Relaxed surfaces of Zn2SiO4 (I-42d)

Miller indices refer to the conventional cell with roughly a = 7.0 Å, c = 6.5 Å. A slab's termination, or an adsorbate's site, needn't be the most stable one. Unless it was free, the lattice is the bulk crystal's, which may come from another functional.

A (111) slab (48 O, 12 Si and 24 Zn atoms), relaxed in r2SCAN with the first 38 atoms held:
84
Lattice="9.5219 0 0 4.3572 8.4664 0 0 0 27.8449" pbc="T T F"
O 5.706 4.689 11.315
Zn 7.605 5.184 11.297
O 3.534 0.285 11.568
O 8.139 1.027 11.898
O 10.623 5.272 11.882
Zn 1.635 0.452 12.034
Si 8.836 2.486 12.157
O 10.452 2.263 12.297
Zn 2.24 3.725 12.279
O 5.542 2.347 12.55
O 8.31 6.102 12.88
O 3.698 6.369 12.864
Zn 4.822 0.582 13.016
Si 9.926 6.055 13.139
O 10.467 7.594 13.279
Zn 12.366 8.089 13.261
O 8.295 3.189 13.533
O 5.862 8.176 13.846
O 3.378 3.932 13.862
Zn 6.396 3.357 13.999
Si 4.075 5.39 14.121
Zn 7 6.63 14.244
O 5.691 5.168 14.262
O 10.303 5.252 14.515
O 8.713 0.54 14.845
O 4.102 0.806 14.828
Zn 9.583 3.486 14.981
Si 0.807 0.493 15.104
O 1.349 2.031 15.244
Zn 3.248 2.526 15.226
O 3.534 6.093 15.497
O 6.266 2.614 15.811
O 8.139 6.836 15.827
Zn 11.157 6.261 15.963
Si 8.836 8.295 16.086
Zn 7.404 1.067 16.208
O 10.452 8.072 16.226
O 5.542 8.156 16.48
O 12.5 6.092 6.949
Zn 12.833 7.797 7.489
O 5.213 8.246 7.858
O 3.626 3.625 8.013
Si 3.695 5.246 8.11
O 5.384 5.412 8.154
Zn 5.573 3.57 8.513
Zn 6.479 7.024 8.597
O 3.556 0.46 8.904
O 8.272 0.62 8.877
Si 0.386 0.608 9.216
Zn 2.865 2.266 9.217
O 10.536 2.03 9.431
O 3.161 5.857 9.571
O 5.776 2.409 9.914
O 7.824 6.568 9.904
O 10.091 7.93 10.24
Si 8.444 8.087 10.162
Zn 7.046 1.019 10.305
Zn 10.988 6.273 10.308
O 5.114 8.01 10.479
O 3.525 3.219 10.926
O 8.336 3.444 10.966
Zn 4.482 6.213 11.049
Si 5.111 3.171 11.231
Zn 5.011 6.321 16.691
O 3.932 3.464 16.877
O 8.981 3.722 16.891
Si 5.577 3.356 17.14
O 6.135 4.938 17.273
Zn 8.098 5.472 17.336
O 3.939 0.478 17.454
Zn 2.189 0.925 17.652
O 8.485 1.198 17.771
O 11.632 5.834 17.765
Si 9.177 2.618 18.114
Zn 2.514 4.001 18.155
O 1.32 2.456 18.288
O 5.894 2.578 18.481
Zn 6.719 1.026 18.942
O 9.171 6.033 18.855
Si 10.781 6.355 19.101
O 8.554 3.056 19.54
O 11.129 7.816 19.598
O 11.227 5.134 20.141
Zn 9.514 4.434 20.171
